Relaxed structures from a DFT study of an adlayer of atomic Si on Si-terminated HfSi(210) (axes b < c < a)

They can include metastable forms and reference structures, such as a clean host or a free molecule. Learned potentials proposed many of the starting structures, and made any amorphous part.

A slab (Hf24Si42), relaxed in rev-vdW-DF2 with the first 20 atoms held:
66
Lattice="11.48 0 0 -4.7718 9.3161 0 0 0 22.5" pbc="T T F"
Si 0.788 1.233 6
Si 4.815 4.577 6
Si -1.598 5.891 6
Si 2.429 9.235 6
Hf 9.566 1.217 6.156
Hf 3.223 2.393 6.156
Hf 7.18 5.875 6.156
Hf 0.837 7.051 6.156
Hf 6.514 2.595 6.669
Hf 0.172 3.771 6.669
Hf 4.129 7.253 6.669
Hf -2.214 8.428 6.669
Si 4.923 0.411 6.825
Si 8.95 3.754 6.825
Si 2.537 5.069 6.825
Si 6.564 8.412 6.825
Si 2.329 3.303 8.543
Si 7.395 4.618 8.543
Si -0.057 7.961 8.543
Si 5.009 9.276 8.543
Hf 0.741 1.108 8.735
Hf 4.679 4.625 8.746
Hf -1.63 5.755 8.73
Hf 2.299 9.284 8.726
Hf 4.028 1.353 9.232
Hf 9.181 2.474 9.223
Hf 1.627 5.989 9.244
Hf 6.788 7.128 9.202
Si -2.323 8.434 9.332
Si 6.46 2.522 9.365
Si 0.07 3.763 9.378
Si 4.06 7.173 9.376
Si 4.921 3.352 11.124
Si -2.454 6.692 11.095
Si 2.548 8.003 11.113
Hf -0.154 8.075 11.138
Si -0.145 1.977 11.153
Hf 4.936 9.136 11.233
Hf 7.394 4.516 11.299
Hf 2.18 3.331 11.371
Hf 1.65 0.023 11.735
Hf 6.679 1.213 11.728
Hf -0.831 4.599 11.815
Hf 4.245 5.961 11.86
Si 6.732 7.161 11.863
Si 3.973 1.302 12.01
Si 9.041 2.475 11.952
Si 1.49 5.939 11.977
Si 6.081 3.218 13.541
Si -1.459 7.907 13.535
Si 0.973 1.859 13.576
Si 3.85 3.865 13.571
Si -2.482 5.751 13.616
Si 0.896 8.652 13.612
Si 8.578 0.841 13.849
Si 4.707 8.029 13.799
Si 6.664 5.592 13.864
Si -1.222 2.472 14.098
Si 0.863 4.803 14.137
Si 6.985 8.06 14.064
Si 2.153 6.759 14.164
Si 2.008 0.061 14.765
Si 6.484 1.233 14.771
Si 4.274 5.966 14.84
Si 2.248 3.193 15.118
Si -1.234 4.556 15.103

A slab (Hf24Si42), relaxed in rev-vdW-DF2 with the first 20 atoms held:
66
Lattice="11.48 0 0 -4.7718 9.3161 0 0 0 22.5" pbc="T T F"
Si 0.788 1.233 6
Si 4.815 4.577 6
Si -1.598 5.891 6
Si 2.429 9.235 6
Hf 9.566 1.217 6.156
Hf 3.223 2.393 6.156
Hf 7.18 5.875 6.156
Hf 0.837 7.051 6.156
Hf 6.514 2.595 6.669
Hf 0.172 3.771 6.669
Hf 4.129 7.253 6.669
Hf -2.214 8.428 6.669
Si 4.923 0.411 6.825
Si 8.95 3.754 6.825
Si 2.537 5.069 6.825
Si 6.564 8.412 6.825
Si 2.329 3.303 8.543
Si 7.395 4.618 8.543
Si -0.057 7.961 8.543
Si 5.009 9.276 8.543
Hf 4.675 4.636 8.731
Hf -1.639 5.753 8.73
Hf 2.304 9.264 8.712
Hf 0.742 1.097 8.775
Hf 1.643 5.995 9.211
Hf 4.01 1.329 9.259
Si 6.437 2.506 9.275
Hf 9.175 2.482 9.255
Hf 6.781 7.146 9.254
Si 0.085 3.756 9.376
Si 4.074 7.172 9.39
Si -2.313 8.42 9.373
Si 4.956 3.377 11.096
Si -2.513 6.706 11.117
Si 2.515 7.986 11.103
Si -0.133 2.016 11.2
Hf 7.375 4.478 11.171
Hf -0.183 7.952 11.207
Hf 2.259 3.301 11.26
Hf 6.769 1.272 11.544
Hf 4.948 9.133 11.455
Hf -0.832 4.728 11.725
Hf 4.25 5.918 11.815
Si 1.576 5.826 11.934
Hf -3.098 9.295 11.878
Si 4.131 1.224 11.986
Si 9.096 2.482 12.038
Si 6.694 7.07 11.971
Si 0.561 3.145 13.543
Si 8.5 5.105 13.532
Si 2.87 8.972 13.534
Si -0.185 0.905 13.643
Si 6.756 3.154 13.659
Si 4.458 3.892 13.67
Si -0.032 6.517 13.8
Si -0.973 8.699 13.806
Si 2.765 2.254 13.934
Si 2.309 6.759 14.047
Si 5.669 0.919 14.063
Si 5.406 7.292 14.087
Si 7.765 7.244 14.155
Si 8.979 2.495 14.47
Si -0.982 4.526 14.758
Si 1.818 0.072 14.872
Si 9.512 0.084 14.975
Si 4.07 5.668 15.077

A slab (Hf24Si44), relaxed in rev-vdW-DF2 with the first 20 atoms held:
68
Lattice="11.48 0 0 -4.7718 9.3161 0 0 0 22.5" pbc="T T F"
Si 0.788 1.233 6
Si 4.815 4.577 6
Si -1.598 5.891 6
Si 2.429 9.235 6
Hf 9.566 1.217 6.156
Hf 3.223 2.393 6.156
Hf 7.18 5.875 6.156
Hf 0.837 7.051 6.156
Hf 6.514 2.595 6.669
Hf 0.172 3.771 6.669
Hf 4.129 7.253 6.669
Hf -2.214 8.428 6.669
Si 4.923 0.411 6.825
Si 8.95 3.754 6.825
Si 2.537 5.069 6.825
Si 6.564 8.412 6.825
Si 2.329 3.303 8.543
Si 7.395 4.618 8.543
Si -0.057 7.961 8.543
Si 5.009 9.276 8.543
Hf 0.726 1.137 8.746
Hf -1.66 5.796 8.747
Hf 4.698 4.582 8.755
Hf 2.313 9.24 8.755
Hf 9.177 2.49 9.249
Hf 6.791 7.147 9.249
Hf 4.026 1.328 9.256
Hf 1.639 5.987 9.255
Si 6.483 2.481 9.379
Si 0.061 3.808 9.382
Si 4.097 7.138 9.381
Si -2.325 8.466 9.382
Si -0.181 2.15 11.124
Si 5.01 3.25 11.127
Si -2.567 6.809 11.124
Si 2.621 7.907 11.127
Hf 2.262 3.268 11.198
Hf 7.344 4.571 11.195
Hf -0.126 7.926 11.2
Hf 4.956 9.229 11.193
Hf 1.485 0.139 11.871
Hf 6.736 1.123 11.862
Hf -0.902 4.797 11.87
Hf 4.347 5.779 11.869
Si 4.003 1.15 11.971
Si 9.011 2.562 11.987
Si 1.616 5.806 11.974
Si 6.624 7.219 11.987
Si 10.821 0.835 13.636
Si 3.696 3.541 13.61
Si 8.434 5.498 13.64
Si 1.307 8.209 13.61
Si 1.599 2.438 13.741
Si -0.781 7.083 13.746
Si 6.318 4.399 13.764
Si 3.929 9.059 13.76
Si 0.822 4.594 14.079
Si -1.551 9.245 14.065
Si 4.947 1.611 14.17
Si 7.6 2.515 14.165
Si -1.513 2.951 14.184
Si 2.55 6.274 14.175
Si 5.212 7.178 14.164
Si 7.578 7.615 14.183
Si 1.191 0.469 15.153
Si 6.894 0.525 15.203
Si -1.214 5.119 15.169
Si 4.501 5.185 15.191

A slab (Hf24Si44), relaxed in rev-vdW-DF2 with the first 20 atoms held:
68
Lattice="11.48 0 0 -4.7718 9.3161 0 0 0 22.5" pbc="T T F"
Si 0.788 1.233 6
Si 4.815 4.577 6
Si -1.598 5.891 6
Si 2.429 9.235 6
Hf 9.566 1.217 6.156
Hf 3.223 2.393 6.156
Hf 7.18 5.875 6.156
Hf 0.837 7.051 6.156
Hf 6.514 2.595 6.669
Hf 0.172 3.771 6.669
Hf 4.129 7.253 6.669
Hf -2.214 8.428 6.669
Si 4.923 0.411 6.825
Si 8.95 3.754 6.825
Si 2.537 5.069 6.825
Si 6.564 8.412 6.825
Si 2.329 3.303 8.543
Si 7.395 4.618 8.543
Si -0.057 7.961 8.543
Si 5.009 9.276 8.543
Hf 0.762 1.083 8.715
Hf 4.676 4.642 8.723
Hf -1.624 5.741 8.715
Hf 2.29 9.3 8.723
Hf 9.173 2.474 9.248
Hf 6.787 7.132 9.248
Hf 4.009 1.335 9.255
Si 6.437 2.526 9.347
Si 0.073 3.748 9.347
Hf 1.623 5.993 9.255
Si 4.051 7.184 9.347
Si -2.313 8.406 9.347
Si -0.098 1.979 11.089
Si 4.904 3.425 11.104
Si -2.484 6.637 11.09
Si 2.518 8.083 11.104
Hf 2.186 3.4 11.277
Hf 7.401 4.43 11.274
Hf -0.2 8.058 11.277
Hf 5.015 9.088 11.275
Hf 6.617 1.367 11.781
Hf -0.777 4.563 11.782
Hf 4.231 6.025 11.781
Hf -3.163 9.221 11.782
Si 3.923 1.347 11.981
Si 9.139 2.384 11.974
Si 1.537 6.005 11.981
Si 6.752 7.042 11.974
Si 3.453 4.316 13.733
Si 1.067 8.974 13.733
Si 11.261 0.251 13.761
Si 8.337 0.737 13.779
Si 2.027 1.705 13.779
Si 7.094 3.35 13.813
Si 1.124 3.877 13.834
Si 8.875 4.91 13.761
Si 5.951 5.395 13.779
Si -0.358 6.363 13.779
Si 4.708 8.008 13.813
Si -1.262 8.535 13.835
Si 4.347 2.212 14.215
Si 10.156 2.272 14.185
Si 1.962 6.87 14.214
Si 7.771 6.93 14.185
Si 6.367 1.537 15.214
Si 3.982 6.194 15.214
Si -0.784 4.282 15.267
Si -3.17 8.939 15.267
